Crystal record: NaPbMnH6 (F-43m)

This crystal was derived from NaSrCoH6 (F-43m; itself a constructed crystal) by replacing Sr by Pb, then replacing Co by Mn.

Structure relaxed by r2SCAN in the program VASP. Relaxed separately: PBEsol (GPAW) and the machine-learned potential MACE-MPA-0.

Computing times, on virtual CPUs of a shared Intel Xeon server
Method | k-points | One run
r2SCAN (VASP) | 8×8×8 | not given
r2SCAN (GPAW) | 8×8×8 | 2.8 min on 4 CPUs
PBEsol (GPAW) | 8×8×8 | 2.1 min on 2 CPUs
RPA@PBEsol (VASP) | n/a | not given
MACE-MPA-0 | n/a | under 1 s on 1 CPU
PBEsol+DMFT (w2dynamics) | 14×14×14 | not given
One run is the wall time to compute the 9-atom cell from scratch, at fixed geometry with those k-points, plus any analysis of its bands, orbitals and charges, which differs between methods. The RPA's time for a cell covers about twenty starts of its program, on the primitive cell and several k-meshes, which count as one run. DMFT's k-points and times are for primitive cells, which can have fewer atoms, and one run covers its bands and all the iterations of its loop.

r2SCAN tends to overstate a metal's moments. The formation energy's elemental references include antiferromagnetic fcc Mn. Bulk NaPbMnH6 was computed with parallel spins. At its relaxed geometry under PBEsol, the lower of two antiparallel starts ends within 15 meV per magnetic atom, so the true order is left open.

data_NaPbMnH6
_symmetry_space_group_name_H-M 'F-43m'
_symmetry_Int_Tables_number 216
_cell_length_a 7.277
_cell_length_b 7.277
_cell_length_c 7.277
_cell_angle_alpha 90
_cell_angle_beta 90
_cell_angle_gamma 90
loop_
_atom_site_label
_atom_site_fract_x
_atom_site_fract_y
_atom_site_fract_z
H1 0.0249 0.25 0.25
Na1 0 0 0
Mn1 0.25 0.25 0.25
Pb1 0 0 0.5

Property | Method and value
Formation energy (eV/atom) | r2SCAN gives 0.051, PBEsol gives 0.047, MACE-MPA-0 gives −0.005
Spin moment per atom (μB) | r2SCAN gives 0.22, PBEsol gives 0.22
Volume per atom (Å³) | r2SCAN gives 10.70, PBEsol gives 10.22, MACE-MPA-0 gives 10.83
Bulk modulus (GPa) | MACE-MPA-0 gives 32

It has no band gap in r2SCAN, and the states at the Fermi level are mainly Mn d. The hybrid HSE06 in the program VASP has no result, as it failed a test of convergence. Dynamical mean-field theory (PBEsol+DMFT in w2dynamics; U = 6 eV and J = 0.76 eV on Mn d) describes the paramagnet at 600 K. Such results depend on U and J. The paramagnet is a metal whose carriers scatter strongly off the large moments of Mn, so no mass enhancement is given. It has unscreened d moments of up to 2.1 μB.

At 0 K, local-orbital WC in the program SIESTA finds no imaginary vibration at the zone centre, though MACE-MPA-0 finds it unstable, with imaginary vibration at the zone centre (down to 100i cm⁻¹). In r2SCAN it is unstable against its elements. The RPA's numerical error is about 5 meV per atom in a crystal with a clear gap and 15 in one without (40 in a magnetic metal), or at times three times that, so it doesn't resolve smaller differences. Its formation energies count from magnetic elements whose own energies can be 0.1 to 0.2 eV per atom off. In RPA@PBEsol (VASP), at the r2SCAN geometry and so with some strain energy, this crystal's formation energy from the elements is 0.137 eV/atom.